Relaxed structures: MgFe6P4

The amount of Zn in MgFe6P4 was varied, by putting it in place of one Fe atom (11-fold site) in cells of 22 and 11 atoms. In each cell the atoms and the lattice relaxed.

MgFe6P4 (P-6m2), relaxed in WC (GPAW):
{"group": "P-6m2", "cell": {"a": 6.549, "c": 3.334}, "sites": [["Fe", "3j", 0.5385, 0.077, 0], ["Fe", "3k", 0.1999, 0.3998, 0.5], ["Mg", "1a", 0, 0, 0], ["P", "1c", "1/3", "2/3", 0], ["P", "3k", 0.3721, 0.1861, 0.5]]}

MgFe6P4 (P-6m2), relaxed in HSE06 (our DFT code):
{"group": "P-6m2", "cell": {"a": 6.472, "c": 3.35}, "sites": [["Fe", "3j", 0.5383, 0.0766, 0], ["Fe", "3k", 0.205, 0.41, 0.5], ["Mg", "1a", 0, 0, 0], ["P", "1c", "1/3", "2/3", 0], ["P", "3k", 0.3679, 0.184, 0.5]]}

MgFe6P4 (P-6m2), relaxed in HISS (our DFT code):
{"group": "P-6m2", "cell": {"a": 6.438, "c": 3.333}, "sites": [["Fe", "3j", 0.5374, 0.0749, 0], ["Fe", "3k", 0.2056, 0.4112, 0.5], ["Mg", "1a", 0, 0, 0], ["P", "1c", "1/3", "2/3", 0], ["P", "3k", 0.3681, 0.1841, 0.5]]}

Zn substituting for Fe (11-fold site) in MgFe6P4 (P-6m2), 8.33% Zn, spin-polarized, relaxed in r2SCAN (our DFT code) (doubtful):
{"group": "Amm2", "cell": {"a": 6.759, "b": 6.821, "c": 11.588}, "sites": [["Fe", "2b", 0.5, 0, 0.5365], ["Fe", "4c", 0.2621, 0, 0.2026], ["Fe", "4d", 0, 0.1974, 0.7255], ["Fe", "4e", 0.5, 0.1794, 0.736], ["Fe", "8f", 0.2529, 0.1997, 0.4017], ["Mg", "2a", 0, 0, 0.0014], ["Mg", "2b", 0.5, 0, 0.9929], ["P", "2a", 0, 0, 0.3216], ["P", "2b", 0.5, 0, 0.3343], ["P", "4c", 0.2386, 0, 0.8179], ["P", "8f", 0.2563, 0.2433, 0.5929], ["Zn", "2a", 0, 0, 0.5374]]}

Zn substituting for Fe (11-fold site) in MgFe6P4 (P-6m2), 8.33% Zn, spin-polarized, relaxed in PBEsol (VASP):
{"group": "Amm2", "cell": {"a": 6.589, "b": 6.624, "c": 11.373}, "sites": [["Fe", "2b", 0.5, 0, 0.541], ["Fe", "4c", 0.2781, 0, 0.2025], ["Fe", "4d", 0, 0.2044, 0.7188], ["Fe", "4e", 0.5, 0.1819, 0.7447], ["Fe", "8f", 0.234, 0.2003, 0.4006], ["Mg", "2a", 0, 0, 0.0115], ["Mg", "2b", 0.5, 0, 0.9836], ["P", "2a", 0, 0, 0.3136], ["P", "2b", 0.5, 0, 0.3468], ["P", "4c", 0.2298, 0, 0.8132], ["P", "8f", 0.2662, 0.2327, 0.5938], ["Zn", "2a", 0, 0, 0.5345]]}

Zn substituting for Fe (11-fold site) in MgFe6P4 (P-6m2), 16.7% Zn, spin-polarized, relaxed in r2SCAN (our DFT code) (doubtful):
11
Lattice="0 0 3.385 6.6855 0.0817 0 -3.272 5.8307 0" pbc="T T T"
Mg 6.621 0.119 0
Fe 3.353 0.539 0
Zn 2.079 2.741 0
Fe 4.624 2.739 0
P 0.009 3.936 0
P 1.804 0.937 1.693
P 4.845 1.144 1.693
Fe 0.037 2.323 1.693
P 3.504 3.882 1.693
Fe -1.223 4.648 1.693
Fe 1.42 4.719 1.693

Zn substituting for Fe (11-fold site) in MgFe6P4 (P-6m2), 16.7% Zn, spin-polarized, relaxed in PBEsol (VASP):
11
Lattice="0 0 3.3381 6.5939 0.0817 0 -3.2262 5.7513 0" pbc="T T T"
Mg 6.515 0.127 0
Fe 3.256 0.48 0
Zn 2.063 2.698 0
Fe 4.58 2.773 0
P 0.001 3.888 0
P 1.795 0.917 1.669
P 4.723 1.162 1.669
Fe 0.058 2.284 1.669
P 3.471 3.82 1.669
Fe -1.175 4.567 1.669
Fe 1.419 4.641 1.669

Zn substituting for Fe (11-fold site) in MgFe6P4 (P-6m2), 16.7% Zn, spin-polarized, relaxed in WC (GPAW):
11
Lattice="0 0 3.3501 6.6278 0.0823 0 -3.2426 5.781 0" pbc="T T T"
Mg 6.552 0.126 0
Fe 3.271 0.486 0
Zn 2.074 2.711 0
Fe 4.6 2.788 0
P 0.003 3.907 0
P 1.802 0.923 1.675
P 4.751 1.166 1.675
Fe 0.057 2.292 1.675
P 3.487 3.841 1.675
Fe -1.182 4.591 1.675
Fe 1.429 4.668 1.675
